Relaxed crystal structures

In2SeS (P3m1), relaxed in r2SCAN+rVV10:
{"group": "P3m1", "cell": {"a": 4.013, "c": 9.251}, "sites": [["In", "1a", 0, 0, 0], ["In", "1b", "1/3", "2/3", 0.4259], ["Se", "1a", 0, 0, 0.5605], ["S", "1b", "1/3", "2/3", 0.1663]]}

HgIn2Se3 (P3m1), relaxed in r2SCAN+rVV10:
{"group": "P3m1", "cell": {"a": 4.203, "c": 11.702}, "sites": [["Se", "1b", "1/3", "2/3", 0], ["In", "1a", 0, 0, 0.0953], ["In", "1a", 0, 0, 0.3344], ["Se", "1c", "2/3", "1/3", 0.436], ["Hg", "1c", "2/3", "1/3", 0.69], ["Se", "1a", 0, 0, 0.7571]]}
